Relaxed point defects in CuGaSnSe4 (I-4)

Each is one defect in a periodic cell, named by the atoms that it adds and removes. Nearby atoms may have rearranged, and its site needn't be the most stable one. Unless it was free, the lattice is the bulk crystal's, which may come from another functional.

One Se vacancy (Cu9Ga9Se35Sn9), relaxed in r2SCAN+rVV10:
62
Lattice="0 0 11.1222 8.3377 8.3377 -5.5611 -8.3377 8.3377 5.5611" pbc="T T T"
Se 6.837 7.102 -4.131
Se 4.314 7.094 -1.388
Se 7.019 9.578 -1.138
Cu -0.019 5.548 0.015
Ga 2.774 8.334 0.009
Cu 0.01 11.116 0.008
Cu 5.566 11.104 0.033
Cu 0.026 16.643 -0.006
Se 4.012 4.285 1.347
Se -1.506 4.273 1.429
Se 1.519 6.8 1.398
Se -1.516 9.864 1.394
Se 4.028 9.858 1.415
Se 1.529 12.397 1.377
Sn 0.029 2.733 2.808
Sn -0.004 8.335 2.78
Sn 5.552 8.327 2.796
Sn 0.027 13.908 2.811
Se -4.251 9.761 3.985
Se -4.006 4.272 4.179
Se 1.493 4.357 4.163
Se -1.551 6.819 4.151
Se 4.047 6.799 4.193
Se 1.53 9.846 4.176
Se 4.046 12.344 4.172
Se -1.513 12.372 4.172
Cu 3.1 3.12 5.302
Cu -2.917 8.365 5.428
Ga -5.567 5.594 5.503
Ga -5.568 11.079 5.483
Ga -0.034 5.597 5.589
Cu 2.804 8.342 5.573
Ga -0.006 11.093 5.571
Cu -2.781 13.891 5.554
Se -4.309 7.083 6.942
Se -6.802 9.573 6.944
Se -1.377 9.57 6.874
Se -1.25 4.043 6.98
Se 1.258 7.115 6.964
Se 4.351 9.573 6.968
Se 1.272 12.605 6.963
Se -1.27 15.107 7
Sn -2.811 11.119 8.334
Sn 2.81 11.096 8.347
Sn -2.793 5.564 8.356
Sn 2.768 5.582 8.354
Se -1.217 1.494 9.711
Se 1.221 4.044 9.701
Se 1.254 9.594 9.728
Se -1.247 12.616 9.715
Se 1.22 15.132 9.682
Se -6.74 7.057 9.778
Se -1.287 7.084 9.768
Se -4.34 9.587 9.75
Ga -2.743 2.771 11.116
Ga -2.727 13.904 11.141
Cu -5.501 5.526 11.166
Ga -2.829 8.304 11.19
Ga -8.109 8.279 11.377
Se -4.12 6.867 12.612
Se -3.978 12.385 12.587
Sn -6 8.46 13.534
